Relaxed surfaces of RuCl2N3 (C2/m)

Miller indices refer to the conventional cell with roughly a = 11.3 Å, b = 3.5 Å, c = 11.7 Å, beta = 105.5°. A slab's termination, or an adsorbate's site, needn't be the most stable one. Unless it was free, the lattice is the bulk crystal's, which may come from another functional.

A (20-1) slab (8 Cl, 12 N and 4 Ru atoms), relaxed in r2SCAN+rVV10:
24
Lattice="3.5525 0 0 1.7762 11.783 0 0 0 24.2943" pbc="T T F"
Cl 1.776 10.961 7.188
N 3.553 7.607 7.967
N 3.553 8.676 8.252
Cl 3.553 3.956 8.403
Ru 3.553 10.546 8.751
N 1.776 0.627 9.245
N 1.776 1.709 9.523
Ru 1.776 3.58 9.977
Cl 1.776 10.124 10.307
N 1.776 5.464 10.43
N 1.776 6.538 10.691
Cl 3.553 3.214 11.541
Cl 1.776 0.306 12.753
N 1.776 8.765 13.603
N 1.776 9.84 13.865
Cl 1.776 5.179 13.988
Ru 1.776 11.723 14.318
N 3.553 1.811 14.771
N 3.553 2.893 15.05
Ru 3.553 4.758 15.543
Cl 3.553 11.347 15.891
N 3.553 6.627 16.042
N 3.553 7.696 16.327
Cl 1.776 4.342 17.106

A (60-5) slab (28 Cl, 42 N and 14 Ru atoms), relaxed in r2SCAN+rVV10:
84
Lattice="3.5525 0 0 1.7762 39.2943 0 0 0 27.8252" pbc="T T F"
Cl 1.773 2.234 7.172
Cl 3.538 36.694 7.425
Cl 3.595 15.243 8.316
N 3.558 5.412 8.427
Cl 3.587 10.317 8.543
N 3.553 4.316 8.574
Ru 3.549 2.388 8.783
N 3.546 0.47 8.947
Ru 1.762 36.721 9.042
N 1.765 38.648 9
N 1.757 33.676 9.05
N 1.76 34.782 9.056
N 1.82 18.383 9.736
N 1.819 17.28 9.805
Ru 1.818 15.342 9.93
N 1.817 13.422 10.044
N 1.813 12.305 10.091
N 1.805 8.442 10.221
Ru 1.81 10.376 10.159
N 1.797 7.336 10.26
Cl 1.773 2.554 10.382
Cl 3.538 36.736 10.652
Cl 3.516 31.374 11.07
Cl 3.51 26.496 11.293
Cl 3.594 15.462 11.533
Cl 3.587 10.421 11.769
Cl 3.56 5.114 12.182
Cl 3.545 0.124 12.424
N 1.748 34.514 12.477
N 1.742 33.411 12.552
Ru 1.739 31.477 12.685
N 1.737 29.555 12.811
N 1.735 23.467 12.897
N 1.733 24.572 12.912
Ru 1.733 26.51 12.909
N 1.735 28.439 12.871
Cl 1.819 18.166 13.302
Cl 1.813 13.072 13.539
N 1.797 8.215 13.641
N 1.789 7.11 13.702
Ru 1.784 5.176 13.794
N 1.773 2.134 13.941
N 1.779 3.25 13.885
Ru 1.769 0.208 14.031
N 3.54 37.567 14.123
N 3.531 36.463 14.184
Cl 3.515 31.606 14.286
Cl 3.51 26.511 14.524
Ru 3.595 18.168 14.916
N 3.595 20.105 14.913
N 3.594 21.211 14.929
N 3.591 15.122 15.014
N 3.594 16.238 14.954
Ru 3.59 13.2 15.14
N 3.581 10.164 15.349
N 3.586 11.267 15.274
Cl 3.56 5.259 15.401
Cl 3.545 0.269 15.643
Cl 1.742 34.256 16.056
Cl 1.734 29.216 16.292
Cl 1.819 18.181 16.532
Cl 1.813 13.303 16.755
Cl 1.791 7.941 17.174
Cl 1.779 2.829 17.443
N 3.523 36.236 17.604
N 3.532 37.341 17.565
N 3.516 32.373 17.734
Ru 3.518 34.302 17.667
N 3.512 31.256 17.781
Ru 3.51 29.336 17.895
N 3.509 27.398 18.02
N 3.508 26.295 18.089
N 3.564 6.029 18.825
Ru 3.567 7.957 18.784
N 3.569 9.896 18.769
N 3.571 11.002 18.775
N 3.559 4.913 18.878
Ru 3.556 2.996 19.042
N 3.552 1.067 19.251
Cl 1.742 34.361 19.282
N 5.323 39.266 19.398
Cl 1.734 29.435 19.51
Cl 1.791 7.984 20.4
Cl 1.779 3.149 20.654

A (10-1) slab (12 Cl, 18 N and 6 Ru atoms), relaxed in r2SCAN+rVV10:
36
Lattice="3.5525 0 0 0 14.0938 0 0 0 27.67" pbc="T T F"
Cl 1.776 2.215 7.186
Cl 1.776 11.408 7.962
N 0 5.474 8.278
N 0 4.385 8.466
Ru 0 2.47 8.784
N 0 0.571 9.093
N 0 13.561 9.268
Ru 0 11.653 9.56
N 0 9.741 9.853
N 0 8.648 10.024
Cl 1.776 2.737 10.368
Cl 1.776 11.888 11.154
Cl 0 5.478 11.855
Cl 0 0.552 12.633
N 1.776 8.723 12.967
N 1.776 7.632 13.146
Ru 1.776 5.719 13.45
N 1.776 3.814 13.748
N 1.776 2.71 13.922
Ru 1.776 0.805 14.22
N 1.776 12.986 14.524
N 1.776 11.894 14.703
Cl 0 5.971 15.037
Cl 0 1.046 15.815
Cl 1.776 8.729 16.516
Cl 1.776 3.786 17.302
N 0 11.969 17.646
N 0 10.876 17.817
Ru 0 8.964 18.11
N 0 7.056 18.402
N 0 5.952 18.577
Ru 0 4.054 18.886
N 0 2.138 19.204
N 0 1.049 19.392
Cl 1.776 9.209 19.708
Cl 1.776 4.308 20.484

A (001) slab (4 Cl, 6 N and 2 Ru atoms), relaxed in r2SCAN+rVV10:
12
Lattice="3.5525 0 0 -1.7762 5.6695 0 0 0 24.3585" pbc="T T F"
N 0 2.408 7.199
N 0 1.935 8.199
Cl 0 5.313 9.218
Ru 0 1.087 9.943
Cl 1.776 2.531 10.645
N 0 0.242 11.675
N 1.776 5.428 12.683
Cl 0 3.139 13.714
Ru 1.776 4.582 14.416
Cl 1.776 0.356 15.141
N 1.776 3.734 16.16
N 1.776 3.262 17.159

A (20-3) slab (12 Cl, 18 N and 6 Ru atoms), relaxed in r2SCAN+rVV10:
36
Lattice="3.5525 0 0 -1.7762 17.9644 0 0 0 26.6789" pbc="T T F"
Cl 1.776 1.575 7.19
N 0 5.012 7.404
N 0 4.006 7.862
Ru 0 2.238 8.666
Cl 0 15.007 9.206
N 0 0.486 9.456
N 1.776 17.428 9.907
Cl 1.776 2.911 10.124
Ru 1.776 15.661 10.684
Cl 0 5.986 10.85
N 1.776 9.404 11.095
N 1.776 13.893 11.465
N 1.776 8.397 11.551
N 1.776 12.883 11.917
Cl 0 16.308 12.16
Ru 1.776 6.624 12.335
Cl 0 1.422 12.876
N 1.776 4.858 13.111
N 1.776 3.838 13.567
Cl 0 7.275 13.803
Ru 1.776 2.073 14.344
Cl 1.776 10.353 14.519
N 0 13.777 14.761
N 1.776 0.299 15.128
N 0 12.767 15.214
N 0 17.256 15.584
Cl 0 2.71 15.829
Ru 0 11 15.995
Cl 1.776 5.785 16.555
N 0 9.232 16.772
N 0 8.21 17.223
Cl 1.776 11.653 17.473
Ru 0 6.459 18.013
N 0 4.69 18.817
N 0 3.685 19.275
Cl 1.776 7.121 19.489

A (10-2) slab (16 Cl, 24 N and 8 Ru atoms), relaxed in r2SCAN+rVV10:
48
Lattice="3.5525 0 0 0 22.6072 0 0 0 29.1676" pbc="T T F"
N 0 4.576 7.147
Cl 1.776 1.155 7.495
N 0 3.661 7.766
Ru 0 2.047 8.846
N 0 0.446 9.91
N 1.776 9.495 10.095
Cl 1.776 2.946 10.178
Cl 1.776 19.616 10.226
Cl 0 6.082 10.404
N 0 22.119 10.523
N 1.776 8.574 10.707
Ru 0 20.502 11.578
Ru 1.776 6.95 11.767
N 0 18.886 12.639
N 1.776 5.334 12.818
Cl 1.776 21.379 12.931
N 0 14.39 13.01
Cl 0 1.905 13.139
Cl 0 7.83 13.111
N 0 17.963 13.249
Cl 1.776 10.978 13.323
N 1.776 4.4 13.431
N 0 13.471 13.623
Ru 1.776 2.784 14.483
Ru 0 11.847 14.684
N 1.776 1.16 15.545
N 0 10.231 15.737
Cl 0 3.653 15.845
N 1.776 19.275 15.918
Cl 1.776 12.726 16.029
Cl 1.776 6.801 16.057
N 1.776 0.241 16.158
Cl 0 15.86 16.237
N 0 9.297 16.35
N 1.776 18.352 16.529
Ru 0 7.681 17.401
Ru 1.776 16.736 17.589
N 0 6.057 18.461
N 1.776 15.12 18.645
Cl 1.776 8.549 18.764
Cl 0 17.622 18.941
Cl 0 11.685 18.99
N 0 5.136 19.073
N 1.776 14.185 19.258
Ru 1.776 12.584 20.322
N 1.776 10.97 21.402
Cl 0 13.476 21.672
N 1.776 10.055 22.021

A (100) slab (8 Cl, 12 N and 4 Ru atoms), relaxed in r2SCAN+rVV10:
24
Lattice="3.5525 0 0 0 11.9719 0 0 0 27.2339" pbc="T T F"
N 0 4.687 7.204
N 0 5.508 7.944
Cl 1.776 8.026 8.03
Ru 0 6.951 9.237
Cl 1.776 5.867 10.432
N 0 8.398 10.511
N 0 9.252 11.231
Cl 1.776 11.769 11.225
Ru 0 10.73 12.466
N 1.776 3.242 12.802
N 1.776 4.081 13.522
Cl 0 6.585 13.527
N 0 0.241 13.712
Cl 1.776 9.709 13.707
N 0 1.081 14.432
Ru 1.776 5.564 14.768
Cl 0 4.525 16.009
N 1.776 7.042 16.003
N 1.776 7.897 16.723
Cl 0 10.427 16.802
Ru 1.776 9.343 17.997
Cl 0 8.269 19.204
N 1.776 10.787 19.29
N 1.776 11.608 20.03
